Relaxed crystal structures

MgC7 (Cmmm), relaxed in r2SCAN:
{"group": "Cmmm", "cell": {"a": 17.55, "b": 4.341, "c": 3.751}, "sites": [["Mg", "4h", 0.1419, 0, 0.5], ["C", "4i", 0, 0.3361, 0], ["C", "8p", 0.1425, 0.3346, 0], ["C", "8p", 0.2855, 0.3323, 0], ["C", "8p", 0.4299, 0.3314, 0]]}

NaMg2Zr5N4 (P-3m1), relaxed in r2SCAN:
{"group": "P-3m1", "cell": {"a": 3.257, "c": 21.42}, "sites": [["Zr", "1a", 0, 0, 0], ["N", "2d", "1/3", "2/3", 0.0614], ["Zr", "2d", "2/3", "1/3", 0.1247], ["N", "2c", 0, 0, 0.1851], ["Zr", "2d", "1/3", "2/3", 0.2438], ["Mg", "2d", "2/3", "1/3", 0.3637], ["Na", "1b", 0, 0, 0.5]]}

Mg2ReB4F (R-3m), relaxed in r2SCAN:
{"group": "R-3m", "cell": {"a": 3.035, "c": 29.216}, "sites": [["Re", "3a", 0, 0, 0], ["B", "6c", 0, 0, 0.3896], ["B", "6c", 0, 0, 0.2747], ["Mg", "6c", 0, 0, 0.1125], ["F", "3b", 0, 0, 0.5]]}

Mg2TiB4F (R-3m), relaxed in r2SCAN:
{"group": "R-3m", "cell": {"a": 3.069, "c": 28.944}, "sites": [["Ti", "3a", 0, 0, 0], ["B", "6c", 0, 0, 0.3876], ["B", "6c", 0, 0, 0.2763], ["Mg", "6c", 0, 0, 0.1119], ["F", "3b", 0, 0, 0.5]]}

Mg2Hf2HgB7 (P-3m1), relaxed in r2SCAN:
{"group": "P-3m1", "cell": {"a": 3.132, "c": 31.546}, "sites": [["B", "2d", "1/3", "2/3", 0], ["Hf", "2c", 0, 0, 0.0555], ["B", "2d", "1/3", "2/3", 0.1104], ["B", "2d", "2/3", "1/3", 0.1104], ["Hf", "2c", 0, 0, 0.1652], ["B", "2d", "1/3", "2/3", 0.2204], ["B", "2d", "2/3", "1/3", 0.2204], ["Mg", "2c", 0, 0, 0.2769], ["B", "2d", "1/3", "2/3", 0.3321], ["B", "2d", "2/3", "1/3", 0.3322], ["Mg", "2c", 0, 0, 0.3832], ["Hg", "2d", "1/3", "2/3", 0.4582]]}

LiMgHf2HgB7 (P-3m1), relaxed in r2SCAN:
{"group": "P-3m1", "cell": {"a": 3.111, "c": 31.768}, "sites": [["B", "2d", "1/3", "2/3", 0], ["Hf", "2c", 0, 0, 0.0553], ["B", "2d", "1/3", "2/3", 0.11], ["B", "2d", "2/3", "1/3", 0.11], ["Hf", "2c", 0, 0, 0.1647], ["B", "2d", "1/3", "2/3", 0.2194], ["B", "2d", "2/3", "1/3", 0.2194], ["Mg", "2c", 0, 0, 0.277], ["B", "2d", "1/3", "2/3", 0.3314], ["B", "2d", "2/3", "1/3", 0.3313], ["Li", "2c", 0, 0, 0.3778], ["Hg", "2d", "1/3", "2/3", 0.4551]]}

NaMgHf2AuB5 (P-3m1), relaxed in r2SCAN:
{"group": "P-3m1", "cell": {"a": 3.133, "c": 29.742}, "sites": [["B", "2d", "1/3", "2/3", 0], ["Hf", "2c", 0, 0, 0.0588], ["B", "2d", "1/3", "2/3", 0.1172], ["B", "2d", "2/3", "1/3", 0.1171], ["Hf", "2c", 0, 0, 0.1756], ["B", "2d", "1/3", "2/3", 0.2341], ["B", "2d", "2/3", "1/3", 0.2338], ["Mg", "2c", 0, 0, 0.2924], ["Au", "2d", "1/3", "2/3", 0.3626], ["Na", "2d", "2/3", "1/3", 0.4452]]}

NaMg4Ta9Zn2B24 (P6/mmm), relaxed in r2SCAN:
{"group": "P6/mmm", "cell": {"a": 5.309, "c": 19.214}, "sites": [["Ta", "1a", 0, 0, 0], ["Ta", "2c", "1/3", "2/3", 0], ["B", "12n", 0.3332, 0, 0.086], ["Ta", "2e", 0, 0, 0.1698], ["Ta", "4h", "1/3", "2/3", 0.1707], ["B", "12n", 0.3345, 0, 0.26], ["Mg", "4h", "1/3", "2/3", 0.3555], ["Zn", "2e", 0, 0, 0.351], ["Na", "1b", 0, 0, 0.5]]}

Na2Mg2Hf4AgCdB10 (P3m1), relaxed in r2SCAN:
{"group": "P3m1", "cell": {"a": 3.133, "c": 30.748}, "sites": [["B", "1b", "1/3", "2/3", 0.0001], ["B", "1c", "2/3", "1/3", 0], ["Hf", "1a", 0, 0, 0.0569], ["Hf", "1a", 0, 0, 0.9432], ["B", "1b", "1/3", "2/3", 0.1133], ["B", "1c", "2/3", "1/3", 0.1132], ["B", "1b", "1/3", "2/3", 0.8868], ["B", "1c", "2/3", "1/3", 0.8867], ["Hf", "1a", 0, 0, 0.1697], ["Hf", "1a", 0, 0, 0.8304], ["B", "1b", "1/3", "2/3", 0.2265], ["B", "1c", "2/3", "1/3", 0.2262], ["B", "1b", "1/3", "2/3", 0.774], ["B", "1c", "2/3", "1/3", 0.7736], ["Mg", "1a", 0, 0, 0.282], ["Mg", "1a", 0, 0, 0.7178], ["Cd", "1b", "1/3", "2/3", 0.3641], ["Na", "1c", "2/3", "1/3", 0.4542], ["Na", "1b", "1/3", "2/3", 0.5602], ["Ag", "1c", "2/3", "1/3", 0.6444]]}

Na2MgB4 (R-3m), relaxed in r2SCAN:
{"group": "R-3m", "cell": {"a": 3.091, "c": 32.942}, "sites": [["Mg", "3a", 0, 0, 0], ["B", "6c", 0, 0, 0.3861], ["B", "6c", 0, 0, 0.2806], ["Na", "6c", 0, 0, 0.1146]]}

NaMg6Hf11Cd3ZnB30 (P31m), relaxed in r2SCAN:
{"group": "P31m", "cell": {"a": 5.399, "c": 25.48}, "sites": [["Zn", "1a", 0, 0, 0.0076], ["Mg", "2b", "1/3", "2/3", 0.0041], ["B", "3c", 0.3346, 0, 0.0697], ["B", "3c", 0.6654, 0, 0.0698], ["Mg", "1a", 0, 0, 0.1372], ["Hf", "2b", "1/3", "2/3", 0.1372], ["B", "3c", 0.3329, 0, 0.2061], ["B", "3c", 0.667, 0, 0.2061], ["Hf", "1a", 0, 0, 0.2751], ["Hf", "2b", "1/3", "2/3", 0.2745], ["B", "3c", 0.3335, 0, 0.3433], ["B", "3c", 0.6665, 0, 0.3434], ["Hf", "1a", 0, 0, 0.4122], ["Hf", "2b", "1/3", "2/3", 0.4118], ["B", "3c", 0.3333, 0, 0.4802], ["B", "3c", 0.6667, 0, 0.4802], ["Hf", "1a", 0, 0, 0.5486], ["Hf", "2b", "1/3", "2/3", 0.5487], ["B", "3c", 0.3334, 0, 0.6172], ["B", "3c", 0.6666, 0, 0.6171], ["Mg", "1a", 0, 0, 0.685], ["Mg", "2b", "1/3", "2/3", 0.685], ["Cd", "3c", 0.3364, 0, 0.7843], ["Na", "1a", 0, 0, 0.8929]]}

KMg6Hf11Cd3ZnB30 (P31m), relaxed in r2SCAN:
{"group": "P31m", "cell": {"a": 5.399, "c": 26.445}, "sites": [["Zn", "1a", 0, 0, 0.0071], ["Mg", "2b", "1/3", "2/3", 0.0046], ["B", "3c", 0.3345, 0, 0.0678], ["B", "3c", 0.6655, 0, 0.0678], ["Mg", "1a", 0, 0, 0.1327], ["Hf", "2b", "1/3", "2/3", 0.1328], ["B", "3c", 0.3329, 0, 0.1993], ["B", "3c", 0.6671, 0, 0.1993], ["Hf", "1a", 0, 0, 0.2657], ["Hf", "2b", "1/3", "2/3", 0.2651], ["B", "3c", 0.3335, 0, 0.3315], ["B", "3c", 0.6665, 0, 0.3315], ["Hf", "1a", 0, 0, 0.3978], ["Hf", "2b", "1/3", "2/3", 0.3974], ["B", "3c", 0.3333, 0, 0.4634], ["B", "3c", 0.6667, 0, 0.4633], ["Hf", "1a", 0, 0, 0.5292], ["Hf", "2b", "1/3", "2/3", 0.5294], ["B", "3c", 0.3332, 0, 0.5953], ["B", "3c", 0.6668, 0, 0.5952], ["Mg", "1a", 0, 0, 0.661], ["Mg", "2b", "1/3", "2/3", 0.6605], ["Cd", "3c", 0.3391, 0, 0.7564], ["K", "1a", 0, 0, 0.8779]]}

CsMg6Hf11Cd3ZnB30 (P31m), relaxed in r2SCAN:
{"group": "P31m", "cell": {"a": 5.4, "c": 27.164}, "sites": [["Zn", "1a", 0, 0, 0.0083], ["Mg", "2b", "1/3", "2/3", 0.0058], ["B", "3c", 0.3344, 0, 0.0675], ["B", "3c", 0.6656, 0, 0.0675], ["Mg", "1a", 0, 0, 0.1306], ["Hf", "2b", "1/3", "2/3", 0.1307], ["B", "3c", 0.3329, 0, 0.1954], ["B", "3c", 0.6671, 0, 0.1954], ["Hf", "1a", 0, 0, 0.2601], ["Hf", "2b", "1/3", "2/3", 0.2596], ["B", "3c", 0.3335, 0, 0.3241], ["B", "3c", 0.6665, 0, 0.3241], ["Hf", "1a", 0, 0, 0.3887], ["Hf", "2b", "1/3", "2/3", 0.3884], ["B", "3c", 0.3333, 0, 0.4525], ["B", "3c", 0.6667, 0, 0.4525], ["Hf", "1a", 0, 0, 0.5166], ["Hf", "2b", "1/3", "2/3", 0.5168], ["B", "3c", 0.333, 0, 0.581], ["B", "3c", 0.667, 0, 0.5809], ["Mg", "1a", 0, 0, 0.6451], ["Mg", "2b", "1/3", "2/3", 0.6443], ["Cd", "3c", 0.3424, 0, 0.7379], ["Cs", "1a", 0, 0, 0.8681]]}

CsMg6Ti11Cd3ZnB30 (P31m), relaxed in r2SCAN:
{"group": "P31m", "cell": {"a": 5.256, "c": 26.241}, "sites": [["Zn", "1a", 0, 0, 0.0018], ["Mg", "2b", "1/3", "2/3", -0.0005], ["B", "3c", 0.3361, 0, 0.0648], ["B", "3c", 0.6639, 0, 0.0648], ["Mg", "1a", 0, 0, 0.1261], ["Ti", "2b", "1/3", "2/3", 0.1264], ["B", "3c", 0.3343, 0, 0.1898], ["B", "3c", 0.6657, 0, 0.1898], ["Ti", "1a", 0, 0, 0.2513], ["Ti", "2b", "1/3", "2/3", 0.2509], ["B", "3c", 0.3334, 0, 0.3125], ["B", "3c", 0.6666, 0, 0.3125], ["Ti", "1a", 0, 0, 0.3742], ["Ti", "2b", "1/3", "2/3", 0.3738], ["B", "3c", 0.3333, 0, 0.4352], ["B", "3c", 0.6667, 0, 0.4351], ["Ti", "1a", 0, 0, 0.4963], ["Ti", "2b", "1/3", "2/3", 0.4964], ["B", "3c", 0.3332, 0, 0.5576], ["B", "3c", 0.6668, 0, 0.5575], ["Mg", "1a", 0, 0, 0.6249], ["Mg", "2b", "1/3", "2/3", 0.6245], ["Cd", "3c", 0.338, 0, 0.7222], ["Cs", "1a", 0, 0, 0.8578]]}

CsMg6Ti11Cd3ZnB30 (P31m), relaxed in PBEsol:
{"group": "P31m", "cell": {"a": 5.241, "c": 25.929}, "sites": [["Zn", "1a", 0, 0, 0.0041], ["Mg", "2b", "1/3", "2/3", 0.0002], ["B", "3c", 0.3361, 0, 0.0664], ["B", "3c", 0.6639, 0, 0.0664], ["Mg", "1a", 0, 0, 0.128], ["Ti", "2b", "1/3", "2/3", 0.1281], ["B", "3c", 0.3345, 0, 0.1916], ["B", "3c", 0.6655, 0, 0.1916], ["Ti", "1a", 0, 0, 0.2531], ["Ti", "2b", "1/3", "2/3", 0.2527], ["B", "3c", 0.3334, 0, 0.3143], ["B", "3c", 0.6666, 0, 0.3143], ["Ti", "1a", 0, 0, 0.376], ["Ti", "2b", "1/3", "2/3", 0.3756], ["B", "3c", 0.3333, 0, 0.4369], ["B", "3c", 0.6667, 0, 0.4369], ["Ti", "1a", 0, 0, 0.4981], ["Ti", "2b", "1/3", "2/3", 0.4983], ["B", "3c", 0.3332, 0, 0.5593], ["B", "3c", 0.6668, 0, 0.5592], ["Mg", "1a", 0, 0, 0.6273], ["Mg", "2b", "1/3", "2/3", 0.6269], ["Cd", "3c", 0.3383, 0, 0.726], ["Cs", "1a", 0, 0, 0.8607]]}

CsMg6Ti11Cd3ZnB30 (Cm), relaxed in r2SCAN:
{"group": "Cm", "cell": {"a": 5.253, "b": 9.101, "c": 26.307, "beta": 91.91}, "sites": [["Zn", "2a", -0.0518, 0, 0.0028], ["Mg", "4b", -0.0523, 0.3333, 0.001], ["B", "2a", 0.2947, 0, 0.0663], ["B", "4b", 0.7906, 0.168, 0.0663], ["B", "2a", 0.6227, 0, 0.0663], ["B", "4b", 0.6268, 0.332, 0.0663], ["Mg", "2a", -0.0311, 0, 0.1274], ["Ti", "4b", -0.031, 0.3332, 0.1278], ["B", "2a", 0.3137, 0, 0.191], ["B", "4b", 0.8124, 0.1671, 0.191], ["B", "2a", 0.6453, 0, 0.191], ["B", "4b", 0.6467, 0.3329, 0.191], ["Ti", "2a", -0.0102, 0, 0.2524], ["Ti", "4b", -0.0103, 0.3333, 0.252], ["B", "2a", 0.3334, 0, 0.3135], ["B", "4b", 0.8332, 0.1667, 0.3135], ["B", "2a", 0.6665, 0, 0.3134], ["B", "4b", 0.6667, 0.3333, 0.3135], ["Ti", "2a", 0.0103, 0, 0.375], ["Ti", "4b", 0.0102, 0.3333, 0.3746], ["B", "2a", 0.3536, 0, 0.4359], ["B", "4b", 0.8537, 0.1666, 0.4359], ["B", "2a", 0.6871, 0, 0.4358], ["B", "4b", 0.6871, 0.3334, 0.4358], ["Ti", "2a", 0.0306, 0, 0.4969], ["Ti", "4b", 0.0306, 0.3334, 0.4971], ["B", "2a", 0.374, 0, 0.5582], ["B", "4b", 0.8741, 0.1666, 0.558], ["B", "2a", 0.7076, 0, 0.558], ["B", "4b", 0.7073, 0.3333, 0.5579], ["Mg", "2a", 0.0521, 0, 0.6251], ["Mg", "4b", 0.0515, 0.3332, 0.6248], ["Cd", "2a", 0.4005, 0, 0.7302], ["Cd", "4b", 0.8996, 0.1699, 0.7224], ["Cs", "2a", 0.9174, 0, 0.8594]]}

CsMg6Ti11Cd3ZnB30 (P3m1), relaxed in r2SCAN:
{"group": "P3m1", "cell": {"a": 3.054, "c": 68.332}, "sites": [["Mg", "1a", 0, 0, 0], ["Mg", "1a", 0, 0, 0.05], ["Mg", "1a", 0, 0, 0.101], ["Mg", "1a", 0, 0, 0.6704], ["Mg", "1a", 0, 0, 0.7207], ["Mg", "1a", 0, 0, 0.7867], ["Ti", "1a", 0, 0, 0.1512], ["Ti", "1a", 0, 0, 0.1979], ["Ti", "1a", 0, 0, 0.245], ["Ti", "1a", 0, 0, 0.2919], ["Ti", "1a", 0, 0, 0.3389], ["Ti", "1a", 0, 0, 0.3858], ["Ti", "1a", 0, 0, 0.4328], ["Ti", "1a", 0, 0, 0.4798], ["Ti", "1a", 0, 0, 0.5267], ["Ti", "1a", 0, 0, 0.5738], ["Ti", "1a", 0, 0, 0.6205], ["B", "1b", "1/3", "2/3", 0.0242], ["B", "1c", "2/3", "1/3", 0.0241], ["B", "1b", "1/3", "2/3", 0.0755], ["B", "1c", "2/3", "1/3", 0.0755], ["B", "1b", "1/3", "2/3", 0.1277], ["B", "1c", "2/3", "1/3", 0.1277], ["B", "1b", "1/3", "2/3", 0.1745], ["B", "1c", "2/3", "1/3", 0.1745], ["B", "1b", "1/3", "2/3", 0.2215], ["B", "1c", "2/3", "1/3", 0.2215], ["B", "1b", "1/3", "2/3", 0.2684], ["B", "1c", "2/3", "1/3", 0.2684], ["B", "1b", "1/3", "2/3", 0.3154], ["B", "1c", "2/3", "1/3", 0.3154], ["B", "1b", "1/3", "2/3", 0.3624], ["B", "1c", "2/3", "1/3", 0.3624], ["B", "1b", "1/3", "2/3", 0.4093], ["B", "1c", "2/3", "1/3", 0.4093], ["B", "1b", "1/3", "2/3", 0.4563], ["B", "1c", "2/3", "1/3", 0.4563], ["B", "1b", "1/3", "2/3", 0.5032], ["B", "1c", "2/3", "1/3", 0.5032], ["B", "1b", "1/3", "2/3", 0.5502], ["B", "1c", "2/3", "1/3", 0.5502], ["B", "1b", "1/3", "2/3", 0.5971], ["B", "1c", "2/3", "1/3", 0.5972], ["B", "1b", "1/3", "2/3", 0.644], ["B", "1c", "2/3", "1/3", 0.644], ["B", "1b", "1/3", "2/3", 0.6961], ["B", "1c", "2/3", "1/3", 0.6959], ["Zn", "1b", "1/3", "2/3", 0.7537], ["Cd", "1b", "1/3", "2/3", 0.8244], ["Cs", "1a", 0, 0, 0.8741], ["Cd", "1b", "1/3", "2/3", 0.9236], ["Cd", "1c", "2/3", "1/3", 0.9627]]}
